Relaxed structures from a DFT study of these cases:
- an O vacancy with added 2 F near the interface of orthorhombic Hf0.5Zr0.5O2(100) on amorphous SiO2
- an O vacancy near the interface of orthorhombic Hf0.5Zr0.5O2(100) on amorphous SiO2

They can include metastable forms and reference structures, such as a clean host or a free molecule. Learned potentials proposed many of the starting structures, and made any amorphous part.

A periodic cell (F2Hf25O173Si37Zr25, charge +2), relaxed in HSE06:
262
Lattice="11.3069 0 0 0.0483 11.343 0 0 0 25.8547" pbc="T T T"
O 9.683 7.96 0.021
O 11.197 10.237 0.066
O 6.74 1.042 0.184
O 2.873 5.981 0.163
O 4.953 7.627 0.227
O 9.307 1.864 0.303
O 0.334 6.752 0.33
O 7.263 8.823 0.261
O 4.89 4.105 0.426
O 2.45 10.898 0.388
Zr 2.417 1.806 0.95
Zr 9.113 4.096 0.947
Hf 1.087 4.942 0.931
Hf 3.552 9.252 1.022
Zr 11.286 8.566 1.199
Zr 4.639 5.823 1.284
Zr 6.824 10.664 1.277
Hf 10.458 0.574 1.44
Hf 5.915 2.754 1.367
Hf 8.221 7.372 1.397
O 4.239 1.593 1.807
O 8.784 10.721 1.77
O 10.906 3.695 1.86
O 6.58 6.181 1.882
O 1.852 8.443 1.898
O 7.686 3.305 2.442
O 5.31 10.08 2.413
O 0.918 1.069 2.485
O 2.014 3.382 2.456
O 8.882 5.585 2.596
O 4.154 7.897 2.648
O 9.897 7.906 2.564
O 3.212 5.569 2.666
O 11.023 10.204 2.707
O 6.482 0.997 2.755
O 5.292 4.008 3.027
O 0.707 6.135 2.953
O 7.48 8.671 2.967
O 9.792 1.605 3.122
O 3.003 10.737 3.079
Zr 4.586 0.495 3.612
Zr 0.254 2.822 3.608
Zr 7.049 5.09 3.638
Zr 2.414 7.309 3.596
Zr 9.257 9.669 3.713
Hf 5.637 8.576 3.943
Hf 7.95 1.788 4.013
Hf 3.418 4.054 4.006
Hf 10.3 6.277 4.005
Hf 1.243 10.862 3.993
O 3.499 1.968 4.5
O 10.347 4.218 4.543
O 5.834 6.52 4.489
O 1.251 8.775 4.521
O 8.11 11.081 4.559
O 5.063 10.322 5.036
O 0.504 1.266 5.076
O 7.303 3.532 5.064
O 2.753 5.797 5.128
O 9.572 8.066 5.053
O 1.675 3.532 5.246
O 8.469 5.795 5.223
O 6.182 1.268 5.337
O 3.942 8.063 5.252
O 10.701 10.355 5.301
O 4.686 4.25 5.716
O 0.172 6.507 5.733
O 6.969 8.805 5.667
O 9.174 1.999 5.776
O 2.452 11.075 5.752
Zr 4.578 6.327 6.25
Zr 2.288 1.782 6.281
Zr 9.123 4.054 6.274
Zr 0.076 8.601 6.258
Zr 6.855 10.856 6.259
Hf 10.371 0.609 6.628
Hf 5.853 2.869 6.617
Hf 1.366 5.12 6.648
Hf 8.115 7.395 6.56
Hf 3.635 9.652 6.587
O 6.422 6.212 7.125
O 1.923 8.534 7.136
O 4.125 1.744 7.199
O 10.945 3.976 7.211
O 8.658 10.854 7.249
O 9.872 7.954 7.637
O 0.82 1.127 7.684
O 7.617 3.414 7.707
O 3.158 5.633 7.7
O 5.385 10.222 7.654
O 8.768 5.667 7.845
O 4.274 7.959 7.848
O 6.518 1.12 7.948
O 11.031 10.2 7.86
O 1.982 3.385 7.957
O 0.766 6.275 8.346
O 7.512 8.559 8.299
O 9.765 1.773 8.433
O 5.268 3.932 8.424
O 3.049 10.804 8.386
Zr 4.716 0.62 8.89
Zr 6.943 5.205 8.898
Zr 2.509 7.425 8.856
Zr 9.218 9.677 8.863
Zr 0.172 2.889 8.964
Hf 7.886 1.928 9.241
Hf 10.21 6.377 9.155
Hf 5.695 8.678 9.246
Hf 1.21 10.826 9.183
Hf 3.446 4.056 9.305
O 5.718 6.605 9.682
O 1.249 8.777 9.668
O 10.343 4.386 9.853
O 3.528 1.946 9.969
O 8.342 0.001 10.138
O 9.611 8.1 10.207
O 5.151 10.455 10.243
O 0.529 1.183 10.283
O 2.752 5.815 10.251
O 7.377 3.643 10.419
O 8.394 5.959 10.423
O 10.706 10.291 10.39
O 3.904 8.186 10.533
O 6.164 1.437 10.554
O 1.637 3.521 10.634
O 9.435 2.272 10.885
O 7.072 9.027 10.855
O 4.704 4.301 11.037
O 0.033 6.544 11.014
O 2.298 10.877 11.135
Zr 4.481 6.405 11.439
Zr 0.144 8.576 11.42
Zr 2.28 1.571 11.475
Hf 9.974 0.367 11.584
Zr 9.021 4.334 11.554
Zr 6.617 10.985 11.569
Hf 1.288 5.254 11.806
Hf 8.227 7.609 11.81
Hf 5.953 3.068 12.123
O 8.769 2.126 12.176
O 6.394 6.476 12.16
O 1.812 8.228 12.304
Hf 3.353 9.479 12.323
O 10.89 3.984 12.475
F 8.411 10.872 12.624
F 0.286 1.594 12.755
O 3.017 5.837 12.82
O 9.87 8.352 12.827
O 3.509 1.057 12.959
O 8.81 5.901 13.013
O 5.151 10.428 13.039
O 10.859 10.58 13.036
O 6.133 1.249 13.09
O 7.353 4.008 13.246
O 4.599 7.806 13.157
O 1.933 3.275 13.292
O 7.269 8.432 13.447
Si 0.325 3.079 13.541
O 4.573 3.42 13.569
Si 6.105 7.371 13.557
Si 4.82 0.536 13.777
O 0.825 5.714 13.776
Si 10.305 9.398 14.026
Si 7.799 5.301 14.178
O 2.713 9.876 14.163
Si 2.286 6.104 14.319
Si 3.23 3.509 14.413
O 6.509 6.215 14.642
O 0.302 8.789 14.723
O 11.041 2.704 14.918
O 2.955 4.899 15.169
O 2.479 7.446 15.155
Si 1.857 8.947 15.159
O 9.179 9.627 15.152
O 4.799 0.686 15.391
O 2.895 2.346 15.48
O 8.672 5.052 15.498
O 0.37 0.306 15.999
Si 11.06 1.766 16.255
Si 4.132 1.822 16.387
O 5.069 3.151 16.535
O 9.537 7.377 16.46
O 9.507 1.577 16.618
Si 9.208 8.958 16.653
O 1.768 9.54 16.672
Si 9.406 5.796 16.757
O 10.788 5.006 17.053
Si 0.557 10.495 17.163
O 0.546 2.643 17.342
O 7.496 3.073 17.325
O 7.788 9.145 17.446
O 10.458 9.697 17.386
Si 6.04 3.584 17.763
O 3.699 1.37 17.877
Si 8.688 2.168 17.883
Si 11.07 3.821 18.142
O 8.629 5.592 18.134
O 6.096 5.158 18.15
O 0.886 11.31 18.517
O 8.073 0.938 18.705
O 9.725 3.099 18.714
Si 7.072 8.914 18.919
O 5.553 2.744 19.047
Si 7.324 5.811 19.027
O 5.46 9.063 19.198
O 0.656 4.335 19.347
O 7.298 7.38 19.318
Si 4.257 1.835 19.355
O 1.292 6.887 19.702
O 7.799 9.952 19.918
Si 8.454 0.053 19.999
Si 0.32 10.923 19.988
O 0.544 9.346 20.07
O 10.078 11.244 20.082
O 4.714 0.529 20.155
O 3.286 2.646 20.381
O 7.452 5.044 20.432
Si 1.165 5.427 20.387
O 3.078 8.725 20.425
Si 1.548 8.222 20.583
Si 4.683 8.787 20.619
O 2.626 5.073 20.936
O 0.997 0.393 21.158
O 5.075 4.323 21.235
O 8.001 0.865 21.291
Si 3.56 3.878 21.434
O 5.182 7.433 21.358
Si 4.692 0.151 21.734
Si 6.579 4.591 21.71
O 0.179 5.514 21.671
O 5.059 9.924 21.713
O 1.066 7.93 22.108
O 7.229 3.238 22.279
O 3.268 0.414 22.394
Si 7.245 1.643 22.445
Si 1.693 0.614 22.579
O 5.756 1.036 22.564
O 6.496 5.75 22.84
Si 0.447 6.612 22.834
Si 5.466 7 22.891
O 3.347 3.631 23.029
O 1.376 2.082 23.183
O 4.095 6.659 23.664
O 10.398 6.751 23.697
O 1.239 10.88 23.696
O 8.092 1.378 23.806
O 6.178 8.194 23.75
O 1.605 6.195 23.868
Si 2.494 2.814 24.134
Si 2.827 6.912 24.659
O 3.303 1.716 24.99
O 2.664 8.439 25.173
Si 5.89 8.653 25.248
Si 7.931 1.879 25.3
Si 10.188 6.419 25.278
Si 1.141 11.068 25.276
O 1.86 3.547 25.5
O 10.677 4.77 25.538
O 5.216 10.074 25.646
O 7.44 3.378 25.67
O 0.591 1.188 25.811
O 8.643 5.872 25.838

A periodic cell (F2Hf25O173Si37Zr25, charge +1, net moment 1 μB), relaxed in HSE06:
262
Lattice="11.3069 0 0 0.0483 11.343 0 0 0 25.8547" pbc="T T T"
O 9.68 7.975 0.013
O 11.194 10.25 0.051
O 6.737 1.059 0.158
O 2.87 5.998 0.15
O 4.947 7.649 0.237
O 9.306 1.873 0.274
O 0.334 6.77 0.316
O 7.26 8.842 0.263
O 4.898 4.133 0.4
O 2.443 10.919 0.377
Zr 2.409 1.823 0.947
Zr 9.108 4.112 0.936
Hf 1.087 4.96 0.929
Hf 3.551 9.289 1.049
Zr 11.285 8.584 1.194
Hf 5.911 2.775 1.345
Zr 4.637 5.838 1.284
Zr 6.823 10.691 1.268
Hf 10.454 0.592 1.428
Hf 8.22 7.39 1.397
O 4.237 1.615 1.786
O 10.901 3.711 1.841
O 8.781 10.739 1.75
O 6.577 6.201 1.871
O 1.849 8.457 1.887
O 7.679 3.325 2.42
O 2.007 3.404 2.436
O 5.315 10.093 2.404
O 0.917 1.09 2.465
O 8.876 5.606 2.588
O 9.897 7.926 2.559
O 6.475 1.021 2.728
O 3.2 5.586 2.651
O 4.144 7.92 2.66
O 11.02 10.224 2.688
O 0.697 6.152 2.941
O 5.286 4.037 2.999
O 7.48 8.678 2.967
O 3.005 10.749 3.037
O 9.786 1.627 3.099
Zr 4.59 0.512 3.603
Zr 0.248 2.847 3.6
Zr 7.044 5.117 3.636
Zr 2.407 7.324 3.601
Zr 9.253 9.691 3.709
Hf 7.945 1.809 3.999
Hf 3.419 4.076 4.001
Hf 10.293 6.3 4.008
Hf 5.638 8.591 3.952
Hf 1.246 10.881 3.975
O 3.49 1.988 4.465
O 10.339 4.242 4.524
O 5.827 6.534 4.478
O 1.254 8.798 4.508
O 8.094 11.103 4.522
O 0.502 1.287 5.046
O 5.055 10.343 5.018
O 7.298 3.556 5.051
O 2.747 5.815 5.112
O 9.567 8.095 5.055
O 1.668 3.556 5.222
O 8.463 5.825 5.223
O 6.176 1.292 5.306
O 3.948 8.076 5.268
O 10.707 10.378 5.264
O 9.165 2.023 5.748
O 4.686 4.266 5.702
O 0.17 6.534 5.721
O 6.962 8.825 5.667
O 2.456 11.096 5.719
Zr 2.292 1.805 6.263
Zr 9.109 4.081 6.272
Zr 4.565 6.339 6.263
Zr 0.066 8.636 6.253
Zr 6.845 10.888 6.264
Hf 10.361 0.629 6.599
Hf 5.872 2.877 6.62
Hf 1.357 5.141 6.641
Hf 8.111 7.435 6.58
Hf 3.627 9.678 6.595
O 6.415 6.253 7.126
O 1.908 8.542 7.122
O 4.122 1.776 7.167
O 10.928 3.991 7.187
O 8.675 10.834 7.164
O 0.815 1.156 7.649
O 9.883 7.981 7.646
O 5.381 10.236 7.622
O 7.636 3.436 7.717
O 3.139 5.657 7.674
O 8.776 5.695 7.845
O 11.051 10.237 7.825
O 6.505 1.167 7.92
O 1.974 3.401 7.907
O 4.238 7.984 7.88
O 0.751 6.292 8.349
O 7.507 8.556 8.33
O 9.758 1.743 8.404
O 5.281 3.963 8.399
O 3.029 10.83 8.359
Zr 4.711 0.638 8.882
Zr 0.166 2.874 8.923
Zr 6.95 5.226 8.894
Zr 2.46 7.48 8.864
Zr 9.24 9.76 8.872
Hf 10.189 6.458 9.167
Hf 1.184 10.898 9.194
Hf 7.914 1.924 9.305
Hf 3.464 4.032 9.257
Hf 5.694 8.668 9.259
O 5.666 6.576 9.703
O 1.21 8.848 9.668
O 8.037 11.184 9.831
O 3.519 1.963 9.914
O 10.438 4.412 9.885
O 2.747 5.816 10.194
O 9.556 8.191 10.232
O 5.113 10.451 10.19
O 0.579 1.287 10.259
O 7.321 3.705 10.404
O 8.436 5.956 10.405
O 10.675 10.492 10.368
O 1.665 3.543 10.539
O 6.134 1.467 10.569
O 3.848 8.169 10.601
O 9.201 2.214 11.009
O 11.325 6.634 10.988
O 6.867 8.866 10.965
O 4.62 4.274 11.057
O 2.32 10.93 11.156
Zr 11.332 8.772 11.423
Zr 2.278 1.639 11.538
Zr 9.078 4.266 11.495
Hf 1.241 5.239 11.54
Zr 4.452 6.375 11.456
Zr 6.572 10.934 11.555
Hf 8.188 7.56 11.838
Hf 10.223 0.658 11.88
O 8.542 10.837 11.927
Hf 5.979 3.03 12.062
O 6.379 6.311 12.163
O 1.681 8.352 12.322
Hf 3.268 9.485 12.308
O 10.994 4.055 12.507
F 0.65 1.362 12.782
O 2.686 5.976 12.775
O 9.857 8.189 12.88
O 3.596 1.162 12.955
O 8.82 5.797 12.978
O 10.923 10.335 12.978
O 6.192 1.192 13.073
O 5.093 10.398 13.051
O 7.547 3.784 13.187
O 4.587 7.593 13.249
O 2.03 3.445 13.304
F 9.453 1.289 13.532
O 7.249 8.237 13.539
O 4.73 3.462 13.572
Si 6.104 7.146 13.599
Si 4.857 0.528 13.769
Si 0.501 3.865 13.896
Si 10.294 9.269 14.035
Si 7.881 5.114 14.144
O 2.694 9.851 14.201
O 0.783 5.419 14.334
Si 3.365 3.554 14.363
Si 2.304 6.087 14.395
O 6.545 5.945 14.627
O 0.256 8.714 14.836
O 11.226 2.817 14.88
O 3.247 4.993 15.094
O 9.138 9.579 15.113
O 2.408 7.435 15.212
Si 1.818 8.957 15.201
O 4.815 0.695 15.387
O 2.974 2.438 15.462
O 8.791 4.979 15.47
O 0.368 0.345 15.964
Si 11.123 1.843 16.163
Si 4.17 1.845 16.375
O 9.563 1.715 16.535
O 9.518 7.36 16.472
O 5.146 3.136 16.559
Si 9.179 8.947 16.627
O 1.728 9.585 16.705
Si 9.43 5.772 16.756
O 10.827 5.028 17.106
Si 0.498 10.55 17.141
O 0.609 2.662 17.317
O 7.547 3.077 17.404
O 7.758 9.133 17.422
O 10.402 9.735 17.355
Si 6.081 3.563 17.808
O 3.698 1.402 17.861
Si 8.779 2.174 17.862
O 8.62 5.561 18.114
Si 11.136 3.809 18.151
O 6.098 5.138 18.204
O 0.713 0.042 18.503
O 8.243 0.875 18.635
O 9.802 3.081 18.74
Si 7.071 8.907 18.902
Si 7.344 5.807 19.039
O 5.582 2.703 19.076
O 5.46 9.035 19.19
Si 4.252 1.833 19.349
O 7.33 7.379 19.312
O 0.726 4.312 19.361
O 1.314 6.878 19.691
O 7.778 9.963 19.896
Si 8.48 0.039 19.991
O 0.62 9.359 19.982
Si 0.318 10.926 19.99
O 4.66 0.503 20.138
O 10.076 11.148 20.249
O 3.306 2.665 20.385
Si 1.197 5.426 20.394
O 3.104 8.698 20.448
O 7.49 5.067 20.459
Si 1.565 8.221 20.56
Si 4.706 8.776 20.624
O 2.659 5.098 20.957
O 1.041 0.394 21.134
O 7.96 0.926 21.21
O 5.103 4.341 21.233
Si 3.588 3.893 21.439
O 5.221 7.431 21.366
Si 4.689 0.146 21.721
Si 6.601 4.611 21.725
O 0.198 5.522 21.667
O 5.087 9.925 21.704
O 1.023 7.962 22.071
O 7.239 3.256 22.299
O 3.28 0.394 22.413
Si 7.243 1.658 22.419
O 5.752 1.054 22.527
Si 1.706 0.62 22.571
Si 0.442 6.638 22.821
O 6.509 5.76 22.865
Si 5.481 7.011 22.908
O 3.374 3.641 23.032
O 1.397 2.097 23.158
O 4.101 6.679 23.666
O 10.395 6.765 23.686
O 1.226 10.897 23.683
O 8.088 1.367 23.777
O 1.614 6.247 23.846
O 6.183 8.211 23.762
Si 2.503 2.827 24.13
Si 2.832 6.945 24.662
O 3.304 1.728 24.984
O 2.671 8.47 25.172
Si 7.931 1.889 25.271
Si 10.187 6.436 25.271
Si 5.883 8.672 25.258
Si 1.136 11.084 25.266
O 1.859 3.565 25.485
O 10.677 4.789 25.524
O 7.445 3.391 25.636
O 5.212 10.096 25.643
O 0.585 1.206 25.792
O 8.641 5.888 25.83

A periodic cell (F2Hf25O173Si37Zr25), relaxed in HSE06:
262
Lattice="11.3069 0 0 0.0483 11.343 0 0 0 25.8547" pbc="T T T"
O 9.685 7.986 0.018
O 11.197 10.254 0.052
O 6.737 1.073 0.158
O 2.875 6.005 0.165
O 9.31 1.887 0.274
O 0.339 6.782 0.321
O 4.947 7.658 0.253
O 7.263 8.853 0.267
O 4.908 4.153 0.39
O 2.445 10.929 0.378
Zr 9.109 4.125 0.945
Hf 1.091 4.973 0.944
Zr 2.406 1.833 0.958
Hf 3.556 9.311 1.076
Zr 11.289 8.595 1.205
Hf 5.91 2.793 1.344
Zr 4.643 5.844 1.304
Zr 6.829 10.705 1.273
Hf 10.456 0.604 1.43
Hf 8.224 7.403 1.408
O 8.785 10.751 1.743
O 4.239 1.633 1.779
O 10.902 3.723 1.838
O 6.583 6.219 1.874
O 1.852 8.47 1.891
O 0.922 1.101 2.448
O 7.678 3.34 2.414
O 2.007 3.418 2.433
O 5.32 10.101 2.403
O 8.879 5.622 2.594
O 9.9 7.939 2.566
O 6.473 1.037 2.723
O 3.194 5.599 2.657
O 4.141 7.936 2.678
O 11.021 10.239 2.688
O 0.696 6.166 2.94
O 5.284 4.067 2.985
O 7.484 8.694 2.969
O 3.013 10.761 3.013
O 9.786 1.644 3.089
Zr 4.597 0.527 3.608
Zr 0.249 2.862 3.607
Zr 7.049 5.136 3.649
Zr 2.406 7.337 3.621
Zr 9.256 9.705 3.721
Hf 7.945 1.828 4
Hf 3.421 4.095 4.012
Hf 10.297 6.315 4.023
Hf 5.645 8.604 3.967
Hf 1.256 10.891 3.971
O 3.502 2.009 4.449
O 10.344 4.261 4.519
O 5.833 6.549 4.479
O 1.26 8.813 4.511
O 8.099 11.124 4.509
O 0.508 1.295 5.005
O 7.297 3.575 5.043
O 5.059 10.358 5.013
O 2.748 5.833 5.115
O 9.568 8.114 5.062
O 1.672 3.571 5.221
O 8.47 5.843 5.237
O 6.178 1.312 5.295
O 3.957 8.09 5.286
O 10.721 10.39 5.261
O 9.17 2.05 5.733
O 4.688 4.287 5.699
O 0.182 6.558 5.72
O 6.968 8.842 5.666
O 2.478 11.113 5.696
Zr 2.302 1.818 6.263
Zr 9.107 4.101 6.29
Zr 4.567 6.354 6.285
Zr 0.059 8.657 6.273
Zr 6.846 10.91 6.273
Hf 10.353 0.644 6.581
Hf 5.873 2.891 6.629
Hf 8.113 7.461 6.606
Hf 3.633 9.7 6.609
Hf 1.358 5.16 6.653
O 6.417 6.28 7.136
O 1.903 8.584 7.136
O 8.677 10.851 7.132
O 4.121 1.801 7.173
O 10.931 4.024 7.179
O 0.805 1.172 7.562
O 5.388 10.254 7.617
O 7.635 3.458 7.704
O 3.136 5.684 7.673
O 9.888 7.995 7.653
O 11.025 10.266 7.836
O 6.497 1.198 7.901
O 1.986 3.416 7.905
O 8.775 5.714 7.868
O 4.229 8.009 7.902
O 7.506 8.579 8.338
O 3.036 10.865 8.349
O 9.77 1.771 8.392
O 5.285 3.989 8.398
O 0.75 6.311 8.353
Zr 4.735 0.648 8.915
Zr 0.187 2.876 8.914
Zr 6.953 5.239 8.916
Zr 2.455 7.496 8.882
Zr 9.212 9.835 8.918
Hf 10.183 6.512 9.187
Hf 1.186 10.898 9.165
Hf 7.928 1.898 9.308
Hf 3.476 4.024 9.282
Hf 5.697 8.682 9.28
O 5.666 6.589 9.718
O 1.188 8.856 9.67
O 8.033 11.224 9.784
O 10.502 4.439 9.939
O 3.574 1.988 9.961
O 0.761 1.313 10.076
O 2.755 5.826 10.19
O 9.545 8.245 10.249
O 5.124 10.455 10.188
O 7.351 3.718 10.397
O 8.462 5.973 10.429
O 10.654 10.573 10.432
O 1.682 3.55 10.539
O 6.168 1.482 10.566
O 3.846 8.183 10.634
O 11.327 6.7 10.973
O 6.872 8.848 10.983
O 9.194 2.188 11.052
O 4.637 4.297 11.059
O 2.291 10.913 11.142
Zr 11.337 8.835 11.438
Zr 2.228 1.621 11.534
Zr 9.097 4.259 11.506
Hf 1.191 5.249 11.479
Zr 4.439 6.378 11.477
Zr 6.663 10.918 11.587
Hf 8.191 7.571 11.879
Hf 5.994 3.023 12.039
Hf 9.895 0.544 12.109
O 6.383 6.274 12.168
O 1.681 8.393 12.331
Hf 3.259 9.537 12.307
O 8.411 10.708 12.352
F 0.483 1.419 12.597
O 11.011 4.133 12.564
O 2.586 5.97 12.774
O 9.889 8.177 12.898
O 3.514 1.054 12.981
O 8.826 5.779 12.998
O 6.139 1.201 13.054
O 10.96 10.343 13.073
O 5.113 10.362 13.058
O 7.571 3.749 13.186
O 2.031 3.405 13.32
O 4.58 7.486 13.306
O 4.715 3.39 13.536
Si 6.105 7.059 13.626
O 7.248 8.152 13.598
F 9.373 1.452 13.714
Si 4.833 0.495 13.754
Si 0.528 3.86 13.934
Si 10.308 9.237 14.072
Si 7.904 5.066 14.154
O 2.707 9.829 14.231
Si 3.373 3.531 14.351
Si 2.311 6.061 14.417
O 0.819 5.355 14.513
O 6.549 5.852 14.646
O 11.266 2.769 14.888
O 0.266 8.67 14.88
O 3.331 4.99 15.046
O 2.428 7.408 15.241
Si 1.835 8.925 15.219
O 9.152 9.535 15.155
O 4.812 0.676 15.38
O 2.988 2.447 15.487
O 8.818 4.945 15.485
O 0.376 0.314 15.983
Si 11.144 1.818 16.176
Si 4.188 1.827 16.37
O 9.535 7.324 16.516
O 9.586 1.693 16.565
O 5.183 3.104 16.567
Si 9.199 8.911 16.66
O 1.744 9.557 16.729
Si 9.443 5.734 16.777
O 10.833 4.992 17.151
Si 0.513 10.52 17.158
O 0.625 2.631 17.34
O 7.574 3.057 17.439
O 10.42 9.703 17.393
O 7.778 9.107 17.457
Si 6.1 3.536 17.822
O 3.714 1.389 17.864
Si 8.8 2.144 17.888
O 8.622 5.527 18.132
Si 11.151 3.769 18.181
O 6.104 5.11 18.227
O 0.721 0.026 18.516
O 8.254 0.84 18.651
O 9.823 3.038 18.781
Si 7.083 8.881 18.927
O 5.598 2.678 19.092
Si 7.352 5.781 19.057
O 5.471 9.014 19.208
O 7.337 7.353 19.337
Si 4.26 1.816 19.352
O 0.738 4.277 19.394
O 1.306 6.857 19.701
O 7.78 9.938 19.931
Si 8.489 0.013 20.011
O 0.64 9.348 19.993
Si 0.328 10.912 20.001
O 4.657 0.484 20.144
O 10.084 11.113 20.27
O 3.318 2.656 20.387
Si 1.203 5.407 20.411
O 7.503 5.05 20.482
O 3.114 8.662 20.453
Si 1.572 8.2 20.567
Si 4.714 8.755 20.639
O 2.674 5.093 20.961
O 1.044 0.392 21.141
O 7.974 0.912 21.224
O 5.112 4.33 21.242
Si 3.597 3.883 21.444
O 5.236 7.417 21.386
Si 4.689 0.133 21.728
Si 6.607 4.599 21.744
O 0.212 5.505 21.691
O 5.078 9.911 21.717
O 1.03 7.95 22.077
O 7.241 3.24 22.313
O 3.282 0.395 22.418
Si 7.25 1.642 22.43
O 5.76 1.036 22.529
Si 1.708 0.623 22.578
Si 0.452 6.631 22.838
O 6.513 5.746 22.885
Si 5.488 7.001 22.931
O 3.378 3.636 23.035
O 1.399 2.103 23.157
O 4.106 6.675 23.682
O 10.4 6.771 23.692
O 1.227 10.899 23.686
O 8.094 1.357 23.787
O 6.189 8.204 23.779
O 1.625 6.251 23.861
Si 2.502 2.831 24.138
Si 2.839 6.954 24.682
O 3.302 1.729 24.985
O 2.68 8.48 25.179
Si 7.935 1.899 25.276
Si 10.191 6.447 25.282
Si 5.882 8.678 25.273
Si 1.138 11.091 25.27
O 1.861 3.574 25.487
O 10.68 4.803 25.528
O 7.452 3.402 25.628
O 5.214 10.105 25.644
O 0.585 1.214 25.783
O 8.644 5.901 25.835
